Relaxed point defects in TiSi8N16Ge3 (Pm)

Each is one defect in a periodic cell, named by the atoms that it adds and removes. Nearby atoms may have rearranged, and its site needn't be the most stable one. Unless it was free, the lattice is the bulk crystal's, which may come from another functional.

One N vacancy (Ge12N63Si32Ti4, charge -3), loosely relaxed in r2SCAN:
111
Lattice="3.9092 5.9334 -6.6983 3.9092 -5.9334 -6.6983 -11.77 0 -6.7018" pbc="T T T"
Si -3.65 -0.001 -17.3
N -3.828 0.004 -15.62
N 3.905 0.004 -15.604
N -1.051 -0.002 -15.396
Ti -5.685 -2.882 -14.976
Ti -5.711 0.257 -15.004
Ti -5.711 2.706 -15.006
Si 2.319 0.003 -14.93
Si 5.328 0.004 -14.611
Si -2.553 -2.966 -14.527
Si -2.556 0.002 -14.521
Si -2.556 2.964 -14.521
N -2.535 -1.488 -13.583
N -2.527 1.483 -13.578
N 2.519 0.003 -13.207
N -5.443 -2.967 -13.048
N -5.399 -0.014 -13.049
N -5.399 2.976 -13.05
Si 2.503 -1.486 -12.296
Si 2.527 1.482 -12.254
Si -5.4 -4.452 -12.168
Si -5.383 -1.472 -12.174
Si -5.407 1.482 -12.219
Si -5.383 4.436 -12.174
Si -2.375 -4.451 -11.866
Si -2.371 -1.486 -11.863
Si -2.378 1.482 -11.86
Si -2.371 4.45 -11.863
Ge 5.572 -1.483 -11.833
Ge 5.581 1.482 -11.79
N -1.556 -2.971 -11.412
N 1.045 -1.487 -11.369
N -1.559 -0.003 -11.408
N 1.036 1.482 -11.385
N -1.559 2.968 -11.407
N 6.536 -0.014 -11.342
N -3.957 -4.452 -11.181
N -3.947 -1.499 -11.173
N 3.825 -1.5 -11.21
N -3.958 1.481 -11.188
N 3.849 1.481 -11.159
N -3.947 4.46 -11.174
N -6.781 -4.451 -11.121
N -6.772 -1.484 -11.117
N -6.782 1.482 -11.133
N -6.771 4.449 -11.117
Ge 0.182 0.002 -10.751
Ge 0.181 2.962 -10.751
Ge 0.178 -2.968 -10.745
Si -7.559 -2.968 -10.601
Si -7.556 0.001 -10.627
Si -7.556 2.964 -10.627
Si 3.563 -1.468 -9.492
Ge -4.136 1.482 -9.367
Si 3.76 1.482 -9.358
Ge -4.132 -4.451 -9.343
Ge -4.129 -1.486 -9.344
Ge -4.129 4.451 -9.344
N 2.733 -2.972 -9.036
N 2.728 -0.003 -9.041
N 2.727 2.97 -9.041
N -7.738 -2.971 -8.922
N -0.004 -2.969 -8.904
N -7.747 0.006 -8.938
N -0.008 0.001 -8.912
N -7.748 2.961 -8.938
N -0.009 2.967 -8.912
N 5.101 -1.408 -8.817
N -10.549 1.483 -8.783
N -2.389 -4.451 -8.676
N -4.961 -2.967 -8.699
N -2.389 -1.487 -8.668
N -4.97 0.001 -8.714
N -2.395 1.482 -8.683
N -4.97 2.965 -8.714
N -2.389 4.453 -8.668
Ti -9.593 -0.086 -8.277
Si -1.59 -2.971 -8.232
Si -1.594 0.001 -8.245
Si -1.594 2.964 -8.245
Si 1.419 -2.97 -7.913
Si 1.424 0.003 -7.934
Si 1.424 2.964 -7.934
Si -6.462 -0.002 -7.829
N 1.479 -4.45 -6.981
N 1.466 -1.481 -6.996
N 1.463 1.484 -6.996
N 1.464 4.448 -6.996
N -6.444 -1.48 -6.884
N -6.456 1.483 -6.889
N -1.39 -2.973 -6.509
N -1.405 0.002 -6.521
N -1.406 2.961 -6.521
N -9.352 -0.003 -6.35
Si -1.406 -1.483 -5.598
Si -1.402 1.482 -5.592
Ge 1.663 -1.486 -5.134
Ge 1.672 1.482 -5.14
N -2.864 -1.483 -4.671
N -5.465 0.002 -4.715
N -2.857 1.482 -4.66
N 2.627 -2.956 -4.643
N 2.601 -0.002 -4.614
N 2.601 2.966 -4.615
N -0.085 -1.47 -4.512
N -0.074 1.481 -4.501
Ge -3.731 0 -4.048
Si -0.345 -1.501 -2.794
Si -0.332 1.482 -2.785
N -1.176 0.004 -2.337
N 1.193 -1.56 -2.118

One N vacancy (Ge12N63Si32Ti4, charge +1), loosely relaxed in r2SCAN:
111
Lattice="3.9092 5.9334 -6.6983 3.9092 -5.9334 -6.6983 -11.77 0 -6.7018" pbc="T T T"
Si -3.647 0.003 -17.338
N -3.841 0.003 -15.635
N -1.057 0.002 -15.427
Ti -5.639 -2.965 -14.971
Ti -5.636 0.002 -14.967
Ti -5.639 2.969 -14.971
Si 2.231 0.002 -14.93
Si -2.525 -2.966 -14.516
Si -2.529 0.003 -14.519
Si 5.449 0.002 -14.535
Si -2.525 2.972 -14.517
N -2.553 -1.48 -13.597
N -2.553 1.486 -13.597
N 2.553 0.001 -13.245
N -5.432 -2.964 -13.069
N -5.433 0.001 -13.065
N -5.433 2.966 -13.069
Si 2.502 -1.497 -12.293
Si 2.501 1.5 -12.293
Si -5.375 -4.448 -12.164
Si -5.378 -1.482 -12.157
Si -5.379 1.484 -12.158
Si -5.375 4.451 -12.164
Si -2.347 -4.453 -11.867
Si -2.366 -1.48 -11.873
Si -2.367 1.485 -11.873
Si -2.348 4.456 -11.867
Ge 5.569 -1.483 -11.811
Ge 5.569 1.489 -11.811
N -1.551 -2.961 -11.428
N 1.061 -1.476 -11.354
N -1.555 0.003 -11.43
N 1.061 1.479 -11.353
N -1.551 2.965 -11.428
N 6.517 0.003 -11.328
N -3.942 -4.45 -11.195
N -3.949 -1.486 -11.187
N 3.831 -1.477 -11.199
N -3.951 1.487 -11.187
N 3.83 1.48 -11.2
N -3.943 4.452 -11.195
N -6.775 -4.446 -11.13
N -6.783 -1.48 -11.134
N -6.783 1.484 -11.134
N -6.775 4.451 -11.13
Ge 0.175 -2.967 -10.766
Ge 0.17 0.002 -10.754
Ge 0.176 2.971 -10.766
Si -7.562 -2.962 -10.637
Si -7.567 0.002 -10.637
Si -7.561 2.967 -10.638
Si 3.557 -1.475 -9.493
Si 3.557 1.479 -9.494
Ge -4.133 -4.447 -9.368
Ge -4.115 -1.479 -9.351
Ge -4.115 1.484 -9.351
Ge -4.134 4.451 -9.368
N 2.753 -2.957 -9.016
N 2.751 0.002 -9.016
N 2.753 2.961 -9.018
N -7.749 -2.958 -8.932
N -0.003 -3.027 -8.912
N -7.752 0.003 -8.932
N -0.001 0.004 -8.911
N -7.749 2.965 -8.932
N -0.004 3.035 -8.912
N 5.132 -1.48 -8.808
N 5.132 1.484 -8.808
N -2.378 -4.443 -8.692
N -4.964 -2.966 -8.728
N -2.379 -1.48 -8.691
N -4.974 0.003 -8.741
N -2.379 1.484 -8.691
N -4.965 2.97 -8.728
N -2.378 4.447 -8.692
Ti -9.55 0.002 -8.277
Si -1.589 -2.951 -8.235
Si -1.591 0.002 -8.239
Si -1.589 2.955 -8.235
Si 1.41 -2.952 -7.932
Si 1.409 0.003 -7.922
Si 1.411 2.959 -7.933
Si -6.433 0.002 -7.824
N 1.463 -4.445 -6.997
N 1.473 -1.482 -7
N 1.474 1.489 -7
N 1.465 4.45 -6.996
N -6.452 -1.476 -6.893
N -6.451 1.481 -6.893
N -1.421 -2.95 -6.508
N -1.413 0.002 -6.515
N -1.423 2.953 -6.508
N -9.342 0.001 -6.372
Si -1.437 -1.464 -5.577
Si -1.436 1.467 -5.576
Ge 1.659 -1.478 -5.145
Ge 1.659 1.484 -5.145
N -5.443 0.002 -4.704
N 2.598 -2.962 -4.615
N -2.85 -1.456 -4.577
N 2.59 0.003 -4.603
N -2.848 1.461 -4.574
N 2.598 2.968 -4.614
N -0.08 -1.481 -4.505
N -0.08 1.484 -4.505
Ge -3.749 0.002 -3.854
Si -0.348 -1.503 -2.813
Si -0.348 1.507 -2.813
N -1.16 0.002 -2.325
N 1.205 -1.48 -2.092
N 1.205 1.484 -2.091

One N vacancy (Ge12N63Si32Ti4, charge -1, atomic moments summing to 1.6 μB), loosely relaxed in r2SCAN:
111
Lattice="3.9092 5.9334 -6.6983 3.9092 -5.9334 -6.6983 -11.77 0 -6.7018" pbc="T T T"
Si -3.652 -0.002 -17.318
N -3.841 0.007 -15.622
N 3.907 0.002 -15.603
N -1.069 -0.002 -15.43
Ti -5.661 -2.915 -14.98
Ti -5.687 0.191 -15.025
Ti -5.687 2.774 -15.026
Si 2.32 0.002 -14.93
Si 5.324 -0.002 -14.616
Si -2.537 -2.966 -14.521
Si -2.54 0.001 -14.519
Si -2.54 2.965 -14.519
N -2.545 -1.484 -13.59
N -2.539 1.483 -13.587
N 2.525 0.002 -13.206
N -5.442 -2.965 -13.068
N -5.449 0.007 -13.082
N -5.449 2.956 -13.082
Si 2.501 -1.487 -12.293
Si 2.515 1.482 -12.265
Si -5.388 -4.452 -12.17
Si -5.39 -1.471 -12.179
Si -5.391 1.482 -12.177
Si -5.39 4.434 -12.179
Si -2.37 -4.451 -11.867
Si -2.369 -1.484 -11.866
Si -2.368 1.483 -11.863
Si -2.369 4.448 -11.866
Ge 5.566 -1.483 -11.823
Ge 5.576 1.482 -11.838
N -1.558 -2.968 -11.418
N 1.055 -1.486 -11.352
N -1.557 -0.002 -11.414
N 1.047 1.482 -11.363
N -1.557 2.967 -11.413
N 6.495 0.002 -11.267
N -3.957 -4.452 -11.188
N -3.958 -1.482 -11.191
N 3.826 -1.493 -11.198
N -3.955 1.481 -11.188
N 3.855 1.481 -11.173
N -3.958 4.443 -11.191
N -6.789 -4.451 -11.137
N -6.785 -1.482 -11.132
N -6.786 1.482 -11.126
N -6.785 4.447 -11.132
Ge 0.176 -2.967 -10.747
Ge 0.181 0 -10.749
Ge 0.181 2.964 -10.748
Si -7.562 -2.966 -10.62
Si -7.568 0 -10.627
Si -7.568 2.965 -10.628
Si 3.564 -1.475 -9.489
Ge -4.123 -1.484 -9.351
Ge -4.122 1.482 -9.353
Si 3.693 1.482 -9.42
Ge -4.123 4.45 -9.351
Ge -4.125 -4.451 -9.347
N 2.749 -2.967 -9.021
N 2.762 0.003 -9.003
N 2.762 2.962 -9.004
N -7.751 -2.973 -8.924
N -0.003 -2.968 -8.904
N -7.752 -0.001 -8.929
N 0.005 -0.002 -8.906
N -7.752 2.967 -8.929
N 0.004 2.97 -8.905
N 5.121 -1.428 -8.806
N -10.548 1.483 -8.786
N -2.392 -4.451 -8.676
N -4.978 -2.966 -8.732
N -2.389 -1.486 -8.675
N -4.975 0 -8.73
N -2.385 1.482 -8.685
N -4.975 2.966 -8.73
N -2.389 4.452 -8.675
Ti -9.571 -0.053 -8.282
Si -1.59 -2.97 -8.232
Si -1.586 -0.001 -8.242
Si -1.586 2.966 -8.242
Si 1.415 -2.965 -7.919
Si 1.424 0.003 -7.916
Si 1.424 2.964 -7.916
Si -6.446 -0.001 -7.823
N 1.494 -4.45 -6.993
N 1.485 -1.486 -6.985
N 1.481 1.484 -6.985
N 1.485 4.453 -6.985
N -6.455 -1.483 -6.891
N -6.459 1.483 -6.892
N -1.384 -2.971 -6.508
N -1.398 0 -6.518
N -1.398 2.963 -6.517
N -9.351 -0.006 -6.37
Si -1.409 -1.483 -5.594
Si -1.408 1.482 -5.593
Ge 1.656 -1.487 -5.125
Ge 1.661 1.482 -5.132
N -2.855 -1.484 -4.653
N -5.468 -0.001 -4.72
N -2.855 1.482 -4.653
N 2.585 -2.971 -4.568
N 2.59 -0.002 -4.592
N 2.59 2.966 -4.592
N -0.084 -1.477 -4.5
N -0.078 1.481 -4.495
Ge -3.732 -0.001 -4.049
Si -0.346 -1.493 -2.791
Si -0.344 1.482 -2.79
N -1.161 -0.001 -2.322
N 1.212 -1.541 -2.108

One N vacancy (Ge12N63Si32Ti4, charge -2, atomic moments summing to 0.7 μB), loosely relaxed in r2SCAN:
111
Lattice="3.9092 5.9334 -6.6983 3.9092 -5.9334 -6.6983 -11.77 0 -6.7018" pbc="T T T"
Si -3.651 -0.001 -17.308
N -3.827 0.005 -15.62
N 3.906 0.001 -15.607
N -1.055 -0.001 -15.41
Ti -5.684 -2.886 -14.98
Ti -5.671 0.211 -14.979
Ti -5.672 2.751 -14.982
Si 2.32 0.002 -14.934
Si 5.326 -0.002 -14.62
Si -2.55 -2.966 -14.524
Si -2.542 0.001 -14.518
Si -2.542 2.965 -14.518
N -2.541 -1.486 -13.585
N -2.533 1.483 -13.58
N 2.522 0.002 -13.211
N -5.448 -2.966 -13.056
N -5.422 -0.005 -13.049
N -5.422 2.968 -13.05
Si 2.502 -1.486 -12.298
Si 2.519 1.482 -12.266
Si -5.396 -4.452 -12.171
Si -5.388 -1.478 -12.169
Si -5.393 1.482 -12.182
Si -5.388 4.441 -12.17
Si -2.374 -4.451 -11.867
Si -2.371 -1.486 -11.863
Si -2.372 1.482 -11.859
Si -2.37 4.45 -11.863
Ge 5.569 -1.48 -11.827
Ge 5.579 1.482 -11.834
N -1.558 -2.971 -11.416
N 1.05 -1.486 -11.363
N -1.558 -0.004 -11.41
N 1.041 1.482 -11.378
N -1.558 2.968 -11.409
N 6.516 0.001 -11.303
N -3.959 -4.452 -11.186
N -3.952 -1.494 -11.179
N 3.824 -1.494 -11.209
N -3.954 1.481 -11.18
N 3.855 1.481 -11.179
N -3.952 4.455 -11.179
N -6.783 -4.451 -11.125
N -6.78 -1.484 -11.121
N -6.785 1.482 -11.126
N -6.78 4.449 -11.122
Ge 0.177 -2.968 -10.75
Ge 0.183 0.001 -10.751
Ge 0.182 2.963 -10.75
Si -7.561 -2.968 -10.61
Si -7.564 0 -10.623
Si -7.564 2.965 -10.623
Si 3.559 -1.469 -9.496
Ge -4.129 1.482 -9.352
Si 3.721 1.482 -9.407
Ge -4.125 -4.452 -9.347
Ge -4.125 -1.485 -9.344
Ge -4.125 4.45 -9.345
N 2.739 -2.969 -9.035
N 2.738 0.003 -9.029
N 2.738 2.963 -9.029
N -7.737 -2.971 -8.922
N -0.004 -2.967 -8.909
N -7.754 0.001 -8.932
N -0.003 0 -8.91
N -7.754 2.965 -8.932
N -0.003 2.968 -8.909
N 5.1 -1.411 -8.814
N -10.548 1.483 -8.782
N -2.387 -4.451 -8.681
N -4.964 -2.968 -8.712
N -2.388 -1.485 -8.672
N -4.976 -0.001 -8.721
N -2.39 1.482 -8.683
N -4.976 2.966 -8.721
N -2.388 4.451 -8.672
Ti -9.593 -0.081 -8.281
Si -1.59 -2.97 -8.236
Si -1.589 0 -8.244
Si -1.59 2.965 -8.244
Si 1.417 -2.965 -7.923
Si 1.424 0.004 -7.926
Si 1.424 2.963 -7.927
Si -6.46 -0.001 -7.826
N 1.488 -4.45 -6.998
N 1.479 -1.484 -6.993
N 1.476 1.484 -6.99
N 1.479 4.451 -6.992
N -6.45 -1.482 -6.886
N -6.461 1.483 -6.891
N -1.388 -2.972 -6.513
N -1.4 0.001 -6.52
N -1.4 2.962 -6.52
N -9.357 -0.004 -6.358
Si -1.408 -1.484 -5.599
Si -1.404 1.482 -5.593
Ge 1.659 -1.489 -5.129
Ge 1.667 1.482 -5.135
N -2.86 -1.484 -4.665
N -5.467 0.002 -4.718
N -2.857 1.482 -4.661
N 2.605 -2.969 -4.605
N 2.596 -0.004 -4.605
N 2.596 2.968 -4.606
N -0.085 -1.476 -4.511
N -0.074 1.481 -4.499
Ge -3.731 -0.001 -4.052
Si -0.35 -1.499 -2.798
Si -0.337 1.482 -2.788
N -1.171 0.001 -2.336
N 1.191 -1.556 -2.115

One Ti vacancy (Ge12N64Si32Ti3, charge -4), loosely relaxed in r2SCAN:
111
Lattice="3.9092 5.9334 -6.6983 3.9092 -5.9334 -6.6983 -11.77 0 -6.7018" pbc="T T T"
Si -3.675 0.001 -17.253
N -3.815 0.003 -15.64
N -1.011 0 -15.303
Ti -5.659 -2.782 -14.955
Si 2.32 0 -14.961
Ti -5.66 2.781 -14.956
Si 5.338 0.001 -14.614
Si -2.561 -2.953 -14.511
Si -2.634 0.001 -14.537
Si -2.561 2.955 -14.511
N -2.542 -1.491 -13.566
N -2.542 1.492 -13.566
N 2.49 -0.001 -13.24
N -5.433 -2.945 -13.023
N -5.401 -0.001 -12.999
N -5.433 2.944 -13.023
Si 2.496 -1.48 -12.312
Si 2.495 1.479 -12.312
Si -5.403 -4.428 -12.158
Si -5.395 -1.419 -12.181
Si -5.395 1.418 -12.181
Si -5.403 4.426 -12.157
Si -2.387 -4.449 -11.851
Si -2.39 -1.485 -11.858
Si -2.39 1.485 -11.858
Si -2.387 4.449 -11.851
Ge 5.574 -1.473 -11.804
Ge 5.574 1.473 -11.803
N -1.559 -2.973 -11.407
N 1.033 -1.482 -11.392
N -1.571 0 -11.398
N 6.571 0 -11.445
N 1.032 1.482 -11.392
N -1.559 2.973 -11.406
N -3.963 -4.464 -11.162
N -3.948 -1.52 -11.15
N 3.808 -1.478 -11.23
N -3.948 1.518 -11.15
N 3.807 1.476 -11.23
N -3.963 4.461 -11.162
N -6.787 -4.447 -11.136
N -6.777 -1.489 -11.086
N -6.777 1.489 -11.086
N -6.787 4.448 -11.136
Ge 0.177 -2.966 -10.76
Ge 0.168 0 -10.76
Ge 0.177 2.967 -10.76
Si -7.553 -2.974 -10.618
Si -7.545 0 -10.621
Si -7.553 2.975 -10.617
Si 3.595 -1.472 -9.496
Si 3.596 1.471 -9.497
Ge -4.144 -4.461 -9.321
Ge -4.137 -1.488 -9.342
Ge -4.137 1.488 -9.342
Ge -4.144 4.462 -9.321
N 2.714 -2.971 -9.059
N 2.71 0.001 -9.067
N 2.714 2.971 -9.059
N 0.007 -5.932 -8.919
N -7.739 -2.955 -8.933
N -0.008 -2.955 -8.919
N 5.119 -1.5 -8.898
N -7.755 0.001 -8.919
N -0.011 0.002 -8.916
N 5.12 1.5 -8.9
N -7.739 2.957 -8.933
N -0.008 2.957 -8.92
N -10.544 -1.512 -8.756
N -10.544 1.512 -8.756
N -2.376 -4.444 -8.697
N -4.959 -2.967 -8.673
N -2.394 -1.477 -8.661
N -4.97 0 -8.69
N -2.394 1.478 -8.661
N -4.959 2.967 -8.673
N -2.376 4.444 -8.697
Si -1.593 -2.961 -8.251
Ti -9.567 0 -8.25
Si -1.594 2.962 -8.251
Si -1.593 0 -8.239
Si 1.415 -2.971 -7.931
Si 1.42 0.001 -7.941
Si 1.414 2.973 -7.931
Si -6.462 0.001 -7.809
N 1.458 -4.443 -6.998
N 1.465 -1.48 -7.005
N 1.465 1.482 -7.006
N 1.458 4.445 -6.999
N -6.462 -1.482 -6.874
N -6.462 1.483 -6.874
N -1.401 -2.963 -6.527
N -1.38 -0.001 -6.512
N -1.401 2.962 -6.527
N -9.327 -0.001 -6.348
Si -1.388 -1.487 -5.589
Si -1.388 1.486 -5.589
Ge 1.686 -1.488 -5.144
Ge 1.685 1.488 -5.144
N 2.626 -2.966 -4.659
N -2.853 -1.483 -4.674
N -5.466 0 -4.712
N -2.853 1.483 -4.674
N 2.626 2.966 -4.658
N 2.608 0 -4.614
N -0.061 -1.487 -4.495
N -0.061 1.485 -4.495
Ge -3.727 0 -4.06
Si -0.313 -1.502 -2.772
Si -0.313 1.5 -2.772
N -1.15 0 -2.328

One Ti vacancy (Ge12N64Si32Ti3, charge -3, atomic moments summing to 0.7 μB), relaxed in r2SCAN:
111
Lattice="3.9092 5.9334 -6.6983 3.9092 -5.9334 -6.6983 -11.77 0 -6.7018" pbc="T T T"
Si -3.683 -0.003 -17.342
N -3.823 -2.859 -15.634
N -3.807 0.01 -15.643
N -3.822 2.872 -15.632
N -1.019 0.001 -15.331
Si 2.324 0 -14.963
Ti -5.677 -2.792 -14.947
Ti -5.676 2.792 -14.947
Si 5.338 0.001 -14.622
Si -2.549 -2.945 -14.51
Si -2.559 0.001 -14.487
Si -2.55 2.948 -14.509
N -2.544 -1.482 -13.561
N -2.544 1.484 -13.56
N 2.495 -0.001 -13.243
N -5.45 -2.945 -13.011
N -5.403 -0.002 -12.985
N -5.445 2.941 -13.013
Si 2.495 -1.48 -12.313
Si 2.496 1.479 -12.313
Si -5.392 -4.429 -12.157
Si -5.402 -1.42 -12.165
Si -5.401 1.417 -12.167
Si -5.392 4.425 -12.159
Si -2.382 -4.449 -11.858
Si -2.382 4.45 -11.857
Si -2.391 -1.486 -11.839
Ge 5.56 -1.481 -11.818
Si -2.391 1.487 -11.839
Ge 5.561 1.479 -11.816
N -1.555 -2.973 -11.416
N 1.034 -1.482 -11.393
N -1.568 0 -11.403
N 6.547 -0.002 -11.431
N 1.034 1.482 -11.393
N -1.554 2.974 -11.416
N -3.957 -4.466 -11.164
N 3.807 -1.477 -11.227
N 3.807 1.475 -11.227
N -3.958 4.463 -11.165
N -6.785 -4.46 -11.126
N -6.785 -1.491 -11.065
N -3.951 -1.523 -11.143
N -6.785 1.49 -11.066
N -3.951 1.52 -11.143
N -6.787 4.456 -11.132
Ge 0.182 -2.967 -10.761
Ge 0.174 0 -10.758
Ge 0.182 2.967 -10.761
Si -7.564 -2.978 -10.626
Si -7.56 0 -10.617
Si -7.563 2.978 -10.629
Si 3.598 -1.468 -9.493
Si 3.598 1.468 -9.494
Ge -4.132 -4.456 -9.327
Ge -4.135 -1.486 -9.333
Ge -4.135 1.486 -9.333
Ge -4.132 4.457 -9.328
N 2.721 -2.967 -9.059
N 2.712 0 -9.068
N 2.72 2.967 -9.059
N -0.007 -2.957 -8.922
N 5.122 -1.495 -8.877
N -7.762 0.004 -8.912
N -0.012 0.001 -8.917
N 5.121 1.496 -8.877
N -0.007 2.959 -8.922
N -10.545 -1.512 -8.758
N -10.545 1.512 -8.759
N -2.377 -4.444 -8.695
N -4.958 -2.97 -8.674
N -2.394 -1.478 -8.663
N -4.975 0.001 -8.687
N -2.395 1.478 -8.663
N -4.959 2.972 -8.675
N -2.378 4.445 -8.696
Si -1.589 -2.96 -8.251
Si -1.59 2.961 -8.251
Ti -9.578 0 -8.249
Si -1.591 0 -8.239
Si 1.417 -2.97 -7.936
Si 1.42 0 -7.944
Si 1.417 2.971 -7.937
Si -6.463 0.001 -7.808
N 1.464 -4.445 -7.002
N 1.469 -1.481 -7.008
N 1.469 1.482 -7.009
N 1.463 4.446 -7.002
N -6.474 -1.489 -6.883
N -6.475 1.493 -6.884
N -1.398 -2.964 -6.528
N -1.38 -0.001 -6.515
N -1.398 2.963 -6.529
N -9.337 -0.001 -6.344
Si -1.387 -1.487 -5.593
Si -1.388 1.486 -5.593
Ge 1.679 -1.487 -5.148
Ge 1.678 1.485 -5.149
N 2.62 -2.969 -4.656
N -2.851 -1.483 -4.676
N -5.462 0.001 -4.728
N -2.851 1.482 -4.676
N 2.619 2.967 -4.656
N 2.6 -0.001 -4.611
N -0.063 -1.489 -4.497
N -0.063 1.486 -4.497
Ge -3.724 0 -4.063
Si -0.318 -1.502 -2.777
Si -0.318 1.501 -2.777
N -1.148 0 -2.332
N -3.902 0.001 -2.224

One Si vacancy (Ge12N64Si31Ti4, charge -4), loosely relaxed in r2SCAN:
111
Lattice="3.9092 5.9334 -6.6983 3.9092 -5.9334 -6.6983 -11.77 0 -6.7018" pbc="T T T"
Si -3.638 0.055 -17.31
N -3.883 -0.053 -15.576
N 3.895 -0.001 -15.616
N -1.066 0.012 -15.384
N -6.649 1.486 -15.414
Ti -5.644 -2.95 -14.979
Ti -5.65 -0.042 -14.86
Si 2.298 0.021 -14.945
Ti -5.65 3.013 -14.858
Si 5.314 -0.004 -14.636
Si -2.563 -2.974 -14.492
Si -2.547 -0.007 -14.506
Si -2.547 2.971 -14.505
N -2.525 -1.48 -13.567
N -2.571 1.482 -13.565
N -5.363 -2.668 -13.288
N 2.536 -0.001 -13.216
N -5.44 0.047 -12.97
N -5.441 2.913 -12.968
Si 2.502 -1.486 -12.313
Si 2.534 1.482 -12.289
Si -5.384 -1.487 -12.142
Si -5.384 1.48 -12.077
Si -5.383 4.446 -12.14
Si -2.378 -1.495 -11.851
Si -2.377 4.458 -11.851
Si -2.428 -4.453 -11.841
Ge 5.576 -1.484 -11.835
Si -2.383 1.481 -11.847
Ge 5.624 1.483 -11.845
N -1.534 -2.957 -11.43
N 1.06 -1.482 -11.37
N -1.554 0.002 -11.408
N 1.069 1.482 -11.368
N -1.555 2.96 -11.407
N 6.511 -0.019 -11.336
N -3.923 -4.455 -11.198
N -3.947 -1.456 -11.153
N 3.82 -1.501 -11.229
N 3.865 1.481 -11.193
N -3.946 4.415 -11.152
N -6.779 -1.498 -11.097
N -6.792 1.481 -11.089
N -3.942 1.48 -11.121
N -6.779 4.462 -11.096
N -6.855 -4.451 -11.008
Ge 0.171 -2.968 -10.765
Ge 0.181 0 -10.769
Ge 0.179 2.963 -10.769
Si -7.549 -3.023 -10.611
Si -7.551 -0.019 -10.617
Si -7.551 2.981 -10.617
Ge -4.182 -4.45 -9.482
Si 3.559 -1.48 -9.524
Si 3.602 1.483 -9.479
Ge -4.143 -1.503 -9.329
Ge -4.134 1.482 -9.291
Ge -4.144 4.468 -9.329
N 2.712 -2.954 -9.066
N 2.732 0.008 -9.054
N 2.732 2.958 -9.055
N -0.014 -2.966 -8.919
N -7.792 -2.914 -8.877
N 5.106 -1.43 -8.88
N -7.724 0.002 -8.94
N -0.001 0.001 -8.924
N -7.725 2.959 -8.94
N -0.002 2.966 -8.924
N -4.976 -2.979 -8.685
N -2.39 -1.489 -8.665
N -4.96 -0.011 -8.674
N -2.376 1.482 -8.673
N -4.96 2.975 -8.674
N -2.39 4.454 -8.665
N -2.419 -4.451 -8.625
Ti -9.554 -0.015 -8.281
Si -1.591 -0.008 -8.255
Si -1.591 2.973 -8.254
Si -1.61 -2.99 -8.247
Si 1.405 -2.963 -7.939
Si 1.416 0.002 -7.936
Si 1.415 2.965 -7.937
Si -6.473 0.004 -7.793
N 1.475 -4.45 -7.014
N 1.475 -1.478 -7.011
N 1.481 1.484 -7.005
N 1.475 4.444 -7.011
N -6.433 -1.489 -6.868
N -6.417 1.482 -6.885
N -9.27 -0.311 -6.593
N -1.374 -2.97 -6.518
N -1.395 0.001 -6.531
N -1.395 2.962 -6.531
Si -1.408 -1.484 -5.615
Si -1.404 1.481 -5.604
Ge 1.666 -1.484 -5.137
Ge 1.67 1.482 -5.132
N -2.849 -1.488 -4.671
N -5.442 -0.014 -4.731
N -2.845 1.481 -4.663
N 2.601 -2.949 -4.638
N 2.613 0.001 -4.634
N 2.612 2.964 -4.634
N -0.09 -1.47 -4.531
N -0.079 1.481 -4.513
Ge -3.737 -0.002 -4.065
Si -0.351 -1.488 -2.826
Si -0.348 1.482 -2.792
N -1.198 -0.013 -2.367
N 1.197 -1.535 -2.184
N 1.139 1.484 -2.059
